Relaxed structures: amorphous Zr50Pb30Ti20 oxide

A learned potential made each cell by melting and quenching, and DFT then relaxed it at 0 K.

A cell of the glass, with its volume free (O61Pb11Ti7Zr18), relaxed in r2SCAN+rVV10:
97
Lattice="11.2709 0 0 0 11.2709 0 0 0 11.2709" pbc="T T T"
O 0.319 5.737 0.056
O 5.08 9.225 0.269
Pb 5.72 3.177 0.601
Zr 3.121 9.091 0.664
O 2.656 11.108 0.731
Pb 11.043 1.074 0.778
O 9.415 7.236 0.919
O 5.361 0.805 1.052
O 0.964 8.5 1.085
Ti 10.393 8.824 1.122
O 7.719 10.147 1.061
Zr 6.675 8.325 1.27
O 5.594 6.587 1.357
O 3.189 2.363 1.605
Zr 1.362 6.372 1.578
O 8.99 4.734 1.679
O 3.151 7.329 1.716
O 9.039 1.305 1.847
Ti 3.781 0.706 2.038
Zr 7.08 0.411 2.303
O 7.016 2.621 2.435
O 2.539 4.949 2.392
Ti 4.405 6.073 2.573
O 11.251 2.811 2.733
O 3.571 9.803 2.71
O 5.088 4.402 2.821
O 9.904 9.259 2.79
Zr 9.188 3.075 2.867
Zr 9.253 6.385 2.946
O 7.631 7.523 2.934
O 0.027 6.381 3.02
O 6.287 9.637 3.056
Zr 1.991 3.099 3.186
O 5.181 0.951 3.539
O 2.406 0.991 3.633
Pb 1.466 10.017 3.748
O 8.026 11.212 4.049
O 4.796 7.12 4.059
Zr 8.266 9.157 4.121
Zr 5.94 3.183 4.17
O 9.581 4.793 4.254
Zr 4.798 9.185 4.409
O 3.577 3.034 4.63
O 8.111 2.81 4.733
O 1.658 7.405 4.792
O 9.559 7.398 4.809
O 1.202 4.176 4.872
Zr 0.137 5.829 5.135
Zr 3.94 0.994 5.221
O 6.527 4.928 5.158
O 3.085 10.235 5.241
O 6.693 8.41 5.487
Pb 9.198 0.859 5.852
O 5.529 2.193 5.897
O 8.839 9.795 6.013
O 5.347 10.621 5.968
Zr 8.392 4.471 6.097
Zr 5.73 6.597 6.192
O 3.9 5.725 6.323
Ti 2.569 7.246 6.314
O 4.288 8.226 6.354
Pb 2.751 3.877 6.589
O 10.169 5.263 6.723
O 1.336 6.024 6.929
O 7.626 6.152 7.05
Pb 9.973 8.137 7.02
Zr 6.959 9.824 7.079
O 3.349 0.805 7.172
O 1.973 8.713 7.315
O 7.574 0.437 7.45
Zr 3.548 10.053 7.395
O 7.706 3.408 7.706
Pb 5.936 1.923 8.027
O 10.272 2.682 7.962
O 11.096 10.864 8.007
O 8.089 8.534 8.26
O 5.621 6.892 8.451
O 5.339 9.656 8.545
Pb 0.194 4.81 8.67
Ti 11.04 1.226 8.764
Zr 7.667 6.592 9.063
Pb 0.808 9.193 9.256
O 2.724 10.368 9.314
Zr 8.628 3.01 9.537
O 9.748 6.373 9.454
O 1.156 1.722 9.766
Ti 5.125 8.211 9.75
Pb 3.221 1.103 10.079
O 9.716 1.186 10.057
O 3.422 7.886 10.178
Pb 8.148 10.74 10.182
O 7.877 4.892 10.261
O 7.194 1.978 10.361
O 6.9 7.792 10.546
O 10.162 3.734 10.689
Ti 9.71 5.434 11.149
O 10.251 10.064 11.128

A cell of the glass, with its volume free (O65Pb11Ti8Zr19), relaxed in r2SCAN+rVV10:
103
Lattice="11.5021 0 0 0 11.5021 0 0 0 11.5021" pbc="T T T"
O 10.187 1.328 0.113
O 1.204 7.724 0.055
Ti 7.141 7.907 0.095
Pb 6.641 0.373 0.169
O 7.058 5.126 0.244
Zr 4.899 5.743 0.243
Ti 1.729 6.057 0.434
Zr 10.994 3.231 0.518
O 0.068 5.316 0.545
O 6.538 9.559 0.521
Pb 10.319 10.527 0.464
Ti 3.008 3.017 0.892
O 3.548 9.282 0.876
O 4.7 3.959 1.221
O 5.599 7.321 1.28
Pb 2.325 11.297 1.297
O 1.245 2.741 1.476
O 8.298 7.346 1.535
O 9.38 3.855 1.589
O 2.956 5.984 1.791
Zr 8.13 5.294 2.025
O 5.284 11.317 1.965
Zr 5.126 9.164 2.194
O 0.237 10.922 2.162
O 3.731 2.216 2.571
O 8.646 10.217 2.582
O 6.376 4.973 3.01
Ti 4.956 3.698 3.105
O 10.457 8.122 3.068
Ti 8.562 8.557 3.175
O 1.875 8.277 3.46
O 6.694 8.511 3.616
Zr 0.319 9.612 3.619
O 0.713 5.499 3.733
Zr 4.929 0.625 3.777
O 8.906 6.001 3.838
Zr 2.572 6.328 3.77
Pb 8.782 0.565 3.861
O 4.275 7.513 3.866
O 4.373 10.12 3.937
Pb 1.702 2.796 4.041
O 5.848 2.464 4.095
O 3.755 4.587 4.177
Zr 10.725 6.553 4.455
Pb 6.096 6.549 4.711
O 1.765 10.543 4.72
O 10.436 10.771 4.741
O 6.752 11.306 4.676
O 3.359 1.182 4.974
O 8.697 8.693 5.131
Zr 3.189 8.983 5.116
O 11.415 8.338 5.465
O 2.281 7.169 5.83
Zr 6.987 9.715 5.927
O 0.816 1.963 5.964
Ti 10.294 9.721 6.263
Zr 1.805 0.32 6.352
Pb 4.542 2.883 6.414
O 11.12 5.927 6.396
O 5.156 8.734 6.453
O 2.862 9.914 6.889
O 8.745 10.516 6.943
O 6.441 2.098 7.146
O 0.244 10.5 7.114
Pb 8.719 6.345 7.198
Zr 0.806 7.403 7.249
O 3.593 0.84 7.451
O 6.247 10.942 7.47
O 3.993 6.18 7.775
O 7.369 8.33 7.769
O 10.2 8.297 7.818
Pb 0.28 3.767 7.855
O 6.615 5.507 7.942
Zr 4.402 10.365 8.067
Zr 5.585 7.286 8.252
O 2.633 3.254 8.501
Ti 6.661 1.089 8.562
O 1.199 5.862 8.633
O 1.145 0.812 8.651
O 1.34 8.666 8.884
Zr 8.695 9.584 8.852
Ti 0.761 10.486 9.116
Zr 3.117 5.121 9.154
Zr 2.983 1.376 9.317
O 8.971 5.412 9.295
O 4.474 8.736 9.27
Pb 9.803 1.524 9.401
O 5.135 0.762 9.516
O 10.466 10.531 9.454
O 7.482 2.583 9.603
O 2.954 10.739 9.57
O 7.852 11.312 9.579
Zr 7.13 4.592 9.697
O 5.001 4.598 9.977
O 11.125 3.398 10.071
O 6.209 6.958 10.237
Pb 10.523 6.771 10.362
O 8.56 8.377 10.473
Zr 2.72 8.791 10.577
O 3.314 6.696 10.661
O 1.063 10.362 11.019
O 2.532 4.389 11.177
O 3.258 1.64 11.318

A cell of the glass, with its volume free (O61Pb11Ti7Zr18), relaxed in r2SCAN+rVV10:
97
Lattice="11.1102 0 0 0 11.1102 0 0 0 11.1102" pbc="T T T"
Pb 8.405 6.382 0.069
Zr 4.483 4.17 0.231
Pb 1.442 6.153 0.409
O 3.867 6.19 0.398
Zr 1.298 2.681 0.534
O 5.186 0.359 0.558
O 10.029 9.205 0.62
O 8.084 1.156 1.086
Ti 8.689 10.447 1.069
Pb 4.982 9.415 1.238
O 2.648 4.039 1.509
O 1.804 0.916 1.63
O 1.313 8.141 1.638
O 7.38 9.42 1.728
O 5.4 3.941 2.022
O 0.446 3.146 2.409
O 9.137 7.393 2.532
Zr 10.786 8.64 2.521
Pb 8.999 3.023 2.555
O 9.818 10.616 2.683
O 6.07 6.782 2.81
Pb 5.349 1.711 3.05
Ti 1.962 4 3.245
O 3.924 10.641 3.2
Ti 5.707 5.106 3.426
O 1.15 5.693 3.385
Pb 3.079 7.12 3.372
Zr 7.514 8.097 3.367
Zr 2.157 0.536 3.583
O 3.033 2.326 3.768
O 7.364 4.305 3.784
O 3.747 4.974 3.8
O 0.776 9.896 3.86
O 6.3 9.915 4.108
O 9.334 1.561 4.41
Ti 10.194 10.998 4.484
O 8.728 9.469 4.731
O 9.818 4.386 4.789
O 10.755 7.72 4.758
O 0.606 1.075 4.898
Ti 4.487 9.946 4.89
O 1.248 3.854 5.167
O 7.697 7.052 5.186
O 4.61 8.187 5.193
O 5.45 2.127 5.322
O 5.725 5.317 5.378
Zr 0.337 5.828 5.375
O 2.777 10.509 5.441
Zr 10.726 2.741 5.533
O 2.056 7.09 5.547
Zr 7.943 4.958 5.709
Ti 7.256 10.198 5.69
Zr 1.257 9.089 5.843
Pb 3.953 3.814 5.978
O 10.603 10.105 6.199
Zr 9.412 8.091 6.415
O 5.364 10.705 6.399
O 8.016 0.454 6.537
Zr 5.808 7.065 6.561
O 9.645 6.008 6.721
O 7.503 3.359 6.796
O 7.304 8.794 6.843
Zr 6.299 1.596 7.063
O 0.306 7.893 7.296
O 1.066 5.394 7.396
O 10.469 2.995 7.506
O 2.66 8.827 7.457
O 6.996 5.812 7.574
O 4.019 6.317 7.565
Ti 2.237 6.882 7.589
O 5.154 2.868 8.063
O 5.421 8.281 8.21
Zr 4.145 10.025 8.309
O 9.114 8.708 8.433
Pb 9.675 1.014 8.554
Pb 2.218 2.35 8.555
Zr 6.824 4.026 8.816
Zr 10.522 4.887 8.754
O 2.967 0.327 8.901
O 7.639 1.962 8.892
O 6.004 10.951 8.861
Zr 7.229 9.164 9.042
O 2.328 6.948 9.43
O 8.665 4.583 9.496
Pb 11.043 8.68 9.504
Zr 4.443 7.028 9.697
O 5.436 5.246 9.777
O 10.42 6.61 9.921
O 4.042 9.08 10.13
O 0.695 1.317 10.204
O 0.429 4.008 10.23
O 8.097 10.541 10.339
O 6.748 7.779 10.373
O 3.095 2.894 10.509
Zr 6.684 1.112 10.615
O 6.166 3.065 10.713
Pb 1.996 10.608 10.942

A cell of the glass, with its volume free (O61Pb11Ti7Zr18), relaxed in r2SCAN+rVV10:
97
Lattice="11.2912 0 0 0 11.2912 0 0 0 11.2912" pbc="T T T"
O 1.905 5.04 0.037
O 0.151 7.677 0.115
Zr 5.505 10.844 0.053
O 6.413 1.393 0.241
O 4.266 3.455 0.216
O 7.117 9.633 0.23
Ti 8.334 2.016 0.413
O 7.777 4.211 0.438
O 9.047 0.341 0.595
O 6.211 6.736 0.615
O 4.03 0.886 1.044
Zr 11.029 0.872 1.122
Zr 2.35 3.252 1.055
Pb 9.175 9.311 1.131
O 10.02 2.592 1.301
O 1.892 9.82 1.258
Ti 4.953 8.018 1.483
Ti 7.069 5.393 1.556
O 3.516 6.992 1.601
Zr 5.377 2.506 1.773
Pb 1.233 6.474 1.828
O 4.707 9.891 1.848
O 1.524 1.47 2.026
O 7.45 2.311 2.312
Zr 2.904 11.083 2.329
O 1.092 4.126 2.47
O 5.814 4.47 2.479
O 10.729 10.832 2.576
O 8.217 6.117 2.756
O 3.517 3.13 2.862
Pb 9.923 4.06 3.135
O 5.884 7.765 3.136
O 8.697 8.942 3.535
O 5.354 1.426 3.609
Pb 4.441 5.601 4.039
O 3.164 9.623 4.038
Zr 1.694 2.934 4.096
Pb 5.706 9.822 4.091
O 2.596 0.853 4.278
Zr 7.367 1.826 4.257
Zr 9.954 10.294 4.333
Zr 7.946 7.223 4.436
O 11.117 2.616 4.608
O 8.652 0.416 4.666
O 8.138 3.514 4.865
O 2.118 4.853 4.975
O 9.629 6.595 5.242
O 0.544 10.321 5.189
Ti 2.385 10.54 5.336
Zr 4.356 1.821 5.389
O 6.584 6.098 5.618
O 4.685 3.874 5.833
O 6.818 8.644 5.762
O 6.271 1.719 6.044
O 2.533 2.667 6.084
O 4.069 11.237 6.224
O 9.515 9.653 6.327
O 0.672 7.693 6.536
Pb 6.929 4.069 6.642
Ti 2.867 4.471 6.604
Pb 10.226 2.293 6.745
O 3.886 6.246 6.731
Ti 10.646 6.154 6.746
O 2.189 9.624 7.05
O 10.005 4.508 7.097
Pb 7.57 10.46 7.132
Zr 5.858 7.346 7.186
Zr 11.259 9.539 7.255
O 1.328 5.478 7.538
Zr 2.462 7.5 7.515
O 4.364 8.602 7.667
O 0.237 0.153 7.804
O 9.824 7.048 8.052
Zr 3.919 10.578 8.197
O 0.525 2.745 8.348
O 7.08 8.677 8.369
O 3.243 1.308 8.53
O 3.152 4.215 8.696
O 6.102 6.386 8.938
Zr 1.325 1.017 9.231
O 11.093 8.948 9.234
Pb 4.8 2.721 9.337
Zr 1.151 4.32 9.381
O 5.459 11.02 9.357
Pb 8.585 4.53 9.503
O 2.251 7.598 9.483
O 2.534 10.446 9.62
O 10.776 5.397 9.94
Ti 10.352 7.229 9.881
O 8.746 2.374 10
Zr 6.774 7.967 10.189
Pb 3.92 6.017 10.454
O 8.718 7.388 10.627
O 1.371 2.511 10.714
Zr 1.314 9.247 10.683
O 0.347 11.182 10.743
O 4.883 8.632 10.884

A cell of the glass, with its volume free (O65Pb11Ti8Zr19), relaxed in r2SCAN+rVV10:
103
Lattice="11.4903 0 0 0 11.4903 0 0 0 11.4903" pbc="T T T"
O 7.104 2.788 0.104
O 6.846 8.322 0.056
O 4.447 10.397 0.281
O 9.056 4.939 0.53
O 1.926 10.811 0.51
Pb 11.488 3.819 0.62
Zr 0.153 9.777 0.638
Ti 5.222 0.538 0.784
O 1.027 1.769 0.951
O 6.362 5.806 1.342
O 4.631 3.553 1.414
O 10.956 8.04 1.379
O 1.586 5.835 1.491
O 4.226 7.257 1.563
O 3.66 0.985 1.786
Pb 8.232 1.7 1.885
Zr 3.527 5.292 1.943
O 6.102 1.202 2.262
Zr 8.058 5.524 2.251
Ti 0.165 6.678 2.332
Zr 1.74 0.755 2.406
Pb 7.947 9.509 2.372
O 10.323 5.515 2.694
O 0.551 10.503 2.653
O 5.842 9.511 2.78
O 2.708 3.589 3.003
O 8.283 7.436 3.015
O 7.77 3.536 3.063
Zr 4.607 2.428 3.155
Zr 4.494 8.264 3.299
O 5.157 4.512 3.841
O 0.592 1.807 3.907
O 3.241 6.324 3.902
O 0.756 7.481 3.86
O 2.988 9.422 3.921
O 3.136 1.442 4.248
O 7.675 5.476 4.413
Pb 10.138 4.159 4.512
Zr 1.015 9.466 4.502
O 0.867 4.689 4.623
O 5.929 2.205 4.729
Ti 1.938 3.178 4.653
Ti 6.711 3.813 4.774
O 5.632 7.293 4.855
O 7.976 9.336 4.943
Zr 8.076 7.276 5.125
Ti 4.524 5.827 5.222
O 10.758 10.378 5.244
O 9.51 1.248 5.27
Zr 1.574 6.405 5.606
O 9.97 6.395 5.604
Zr 0.055 0.85 5.678
O 3.236 3.98 5.726
O 1.662 11.054 5.711
Pb 3.919 11.434 5.67
Zr 8.874 10.695 6.073
O 1.059 8.269 6.247
O 1.199 2.372 6.401
O 7.703 3.702 6.42
O 5.499 4.769 6.481
O 3.382 6.578 6.501
O 7.531 0.515 6.869
Zr 8.812 2.163 6.998
O 10.364 3.657 7.218
O 7.928 6.762 7.192
O 4.207 1.622 7.252
O 0.727 5.514 7.292
Ti 4.114 3.385 7.372
Zr 10.042 5.771 7.521
O 10.376 0.644 7.563
O 9.309 9.524 7.61
Pb 4.528 8.466 8.02
Pb 0.124 9.359 8.044
Zr 0.779 3.463 8.125
Zr 6.701 5.212 8.174
O 2.752 3.725 8.536
Pb 6.115 0.815 8.673
O 5.503 3.515 8.744
O 10.721 7.271 8.703
O 8.652 4.909 8.821
O 5.721 6.805 8.91
O 8.49 1.987 9.043
O 6.293 9.783 9.025
Pb 8.371 8.199 9.126
O 0.431 1.836 9.313
O 2.877 10.463 9.33
Pb 1.382 6.387 9.551
Zr 10.2 0.955 9.712
O 0.125 4.568 9.82
O 6.672 5.058 10.359
O 4.306 8.34 10.4
Pb 2.38 1.19 10.472
Zr 8.521 3.782 10.554
O 4.782 1.621 10.839
Ti 2.901 9.584 10.828
Ti 5.968 9.714 10.834
O 10.483 10.757 10.794
O 1.274 8.637 10.858
Zr 5.309 3.604 11.005
O 9.905 2.354 11.161
O 4.014 5.288 11.237
Zr 5.495 6.717 11.206
O 6.798 11.218 11.471

A cell of the glass, with its volume free (O61Pb11Ti7Zr18), relaxed in r2SCAN+rVV10:
97
Lattice="11.2736 0 0 0 11.2736 0 0 0 11.2736" pbc="T T T"
O 4.13 2.546 0.061
O 2.815 5.638 0.137
O 2.433 8.742 0.163
O 1.574 0.063 0.778
Pb 10.423 10.451 0.803
Ti 5.243 1.152 0.996
Zr 2.399 1.922 0.985
Zr 0.969 5.044 1.139
O 10.831 6.746 1.199
O 4.801 7.946 1.248
O 7.772 7.393 1.254
O 6.597 2.311 1.701
O 10.333 4.244 1.683
Zr 8.99 5.867 1.81
O 8.414 10.228 1.817
O 6.116 11.055 1.833
O 9.953 1.143 1.925
Zr 6.703 9.021 1.989
O 3.866 1.324 2.235
O 1.367 3.089 2.325
O 0.33 9.131 2.298
Zr 7.919 0.842 2.428
Pb 3.244 8.576 2.576
O 1.652 6.305 2.652
Pb 5.642 4.156 2.793
Ti 0.233 7.467 2.913
Zr 10.7 2.706 2.993
O 7.822 4.957 3.266
O 9.751 6.943 3.466
O 5.27 9.066 3.621
O 8.723 2.438 3.835
O 7.681 8.548 3.901
Pb 0.908 10.608 4.196
O 7.427 0.196 4.257
O 10.74 4.255 4.475
O 11.076 1.468 4.724
O 5.204 3.224 4.716
O 0.349 8.099 4.737
O 9.929 10.346 4.66
Zr 8.84 4.519 4.991
Zr 9.459 8.38 4.972
Pb 5.352 0.864 5.141
Ti 6.198 8.719 5.138
Zr 9.051 0.904 5.371
O 5.87 7.037 5.809
O 9.082 6.338 6.048
Pb 0.593 3.041 6.209
O 7.113 4.587 6.32
O 5.262 9.823 6.292
O 9.284 2.966 6.444
Pb 4.681 4.552 6.421
O 7.989 8.704 6.415
O 1.964 10.74 6.445
O 7.24 1.371 6.496
O 2.831 8.065 6.533
Pb 1.001 6.996 6.626
Zr 7.361 6.702 7.112
O 9.539 11.221 7.132
O 10.686 8.816 7.169
Ti 7.359 2.952 7.321
Zr 3.53 9.632 7.435
Zr 0.408 10.574 7.698
O 5.593 2.968 7.933
O 0.135 1.361 8.004
O 4.478 0.161 8.35
Zr 8.838 9.305 8.282
O 0.771 3.896 8.566
O 6.994 8.301 8.62
O 7.368 5.631 8.784
Zr 9.356 1.026 8.926
O 3.342 3.736 8.921
O 8.177 2.74 8.955
O 1.854 9.94 8.975
O 2.624 6.583 9.063
O 7.784 10.914 9.067
Zr 4.3 1.934 9.33
Pb 9.75 4.884 9.263
O 4.341 8.898 9.274
O 10.323 10.46 9.389
O 9.287 7.692 9.542
Ti 0.818 2.352 9.555
Ti 2.182 4.951 9.67
Zr 5.861 10.375 9.702
O 2.321 1.233 9.89
O 10.494 1.969 10.325
O 5.983 1.117 10.382
Pb 6.489 4.12 10.405
O 0.394 5.591 10.431
Zr 7.396 7.247 10.437
Pb 0.242 7.84 10.399
O 5.586 6.305 10.508
Zr 3.89 7.34 10.683
Ti 2.529 10.443 10.722
O 1.481 3.419 11.058
O 6.664 9.143 11.082
O 8.361 5.324 11.159
O 4.21 10.904 11.167
